Relaxed surfaces of BePtBr6 (P-1)

Miller indices refer to the conventional cell with roughly a = 13.4 Å, b = 7.3 Å, c = 10.6 Å, alpha = 90.0°, beta = 105.1°, gamma = 81.4°. A slab's termination, or an adsorbate's site, needn't be the most stable one. Unless it was free, the lattice is the bulk crystal's, which may come from another functional.

A (100) slab (4 Be, 24 Br and 4 Pt atoms), relaxed in r2SCAN:
32
Lattice="7.3628 0 0 -0.0425 10.5744 0 0 0 24.0002" pbc="T T F"
Br 7.028 4.079 7.018
Br 3.258 0.814 7.15
Br 3.173 4.446 7.512
Br 6.696 0.005 7.595
Br 0.797 7.28 7.965
Br 4.323 7.981 8.008
Be 3.203 2.515 8.525
Pt 1.041 4.966 8.834
Pt 4.64 10.262 8.944
Be 2.509 7.798 9.248
Br 4.897 1.995 9.839
Br 1.382 2.686 9.761
Br 6.414 5.271 10.227
Br 2.495 9.742 10.235
Br 2.497 6.082 10.606
Br 5.982 9.366 10.783
Br 4.041 4.107 13.217
Br 0.163 7.391 13.394
Br 0.166 3.731 13.765
Br 3.609 8.202 13.774
Br 1.321 0.213 14.239
Br 5.169 0.903 14.162
Be 0.152 5.675 14.752
Pt 5.383 3.211 15.056
Pt 1.619 8.507 15.166
Be 6.863 0.384 15.476
Br 5.7 5.492 15.992
Br 1.864 6.193 16.036
Br 3.369 2.894 16.405
Br 6.85 9.027 16.488
Br 6.807 2.085 16.85
Br 2.995 9.394 16.982

A (100) slab (4 Be, 24 Br and 4 Pt atoms), relaxed in r2SCAN:
32
Lattice="7.3628 0 0 -0.0425 10.5744 0 0 0 24.121" pbc="T T F"
Br 2.71 8.03 7.149
Br 6.266 0.746 7.215
Br 2.363 1.552 7.534
Br 6.213 7.678 7.598
Br 0.052 4.161 8.056
Br 3.89 4.841 8.079
Be 6.231 9.621 8.587
Pt 0.403 1.87 8.956
Pt 4.112 7.156 8.955
Be 5.626 4.34 9.338
Br 0.608 10.134 9.84
Br 4.448 9.439 9.875
Br 5.661 2.396 10.333
Br 2.147 6.84 10.379
Br 1.822 2.757 10.729
Br 5.593 6.047 10.714
Br 3.1 0.689 13.407
Br 6.871 3.979 13.392
Br 6.504 10.47 13.742
Br 3.032 4.34 13.788
Br 4.202 7.872 14.246
Br 0.679 7.176 14.281
Be 3.067 2.396 14.783
Pt 0.927 4.866 15.165
Pt 4.538 10.155 15.166
Be 2.419 7.69 15.534
Br 4.803 1.895 16.042
Br 1.278 2.576 16.065
Br 2.438 9.633 16.523
Br 6.33 5.185 16.586
Br 2.427 5.991 16.906
Br 5.94 9.281 16.972

A (110) slab (8 Be, 48 Br and 8 Pt atoms), relaxed in r2SCAN:
64
Lattice="10.5745 0 0 -3.8138 13.8083 0 0 0 28.4195" pbc="T T F"
Br 3.968 3.659 6.995
Br 4.159 10.715 7.247
Br 5.168 6.78 7.911
Br 6.751 0.003 8.26
Br 7.11 3.939 8.545
Br 0.98 10.957 8.777
Pt 4.793 4.66 9.056
Pt 3.301 11.65 9.332
Br 2.495 5.35 9.668
Br 5.588 12.318 9.997
Br 0.576 2.227 10.305
Br 4.211 2.523 10.37
Br 7.514 9.173 10.418
Br 3.854 9.47 10.568
Be 7.566 4.377 10.652
Be 2.311 3.468 10.817
Be 0.514 11.316 10.899
Br -1.068 5.306 11.043
Be 5.78 10.363 11.017
Br 5.846 5.6 11.2
Br -1.424 12.225 11.346
Br 2.23 12.53 11.486
Br 7.787 2.487 11.769
Br 0.308 9.372 11.927
Pt -0.496 3.213 12.399
Pt -1.999 10.034 12.58
Br 1.82 3.955 12.916
Br 6.257 10.709 13.144
Br -0.137 1.123 13.612
Br 8.242 7.878 13.674
Br 3.959 0.633 13.752
Br 4.139 7.324 13.987
Br 9.235 4.281 14.432
Br 5.131 3.727 14.746
Br -1.16 10.972 14.668
Br 2.936 10.482 14.807
Br 7.117 0.896 15.276
Br 0.979 7.65 15.504
Pt 4.798 1.571 15.84
Pt 3.295 8.392 16.021
Br 2.491 2.233 16.492
Br 5.587 9.118 16.65
Br -3.245 12.883 16.933
Br 0.409 13.188 17.074
Br 7.527 6.005 17.22
Be 7.593 1.242 17.403
Br 3.867 6.299 17.376
Be 2.285 0.289 17.521
Be 0.488 8.137 17.602
Be 5.808 7.228 17.768
Br 9.519 2.135 17.852
Br 5.859 2.432 18.002
Br -1.412 9.082 18.049
Br 2.223 9.378 18.115
Br 3.972 13.095 18.423
Br 0.304 6.255 18.751
Pt 6.259 13.763 19.087
Pt 8.58 6.945 19.364
Br 1.819 0.648 19.642
Br 6.263 7.666 19.874
Br 6.622 11.602 20.159
Br 8.205 4.825 20.508
Br 9.214 0.89 21.173
Br -1.169 7.946 21.424
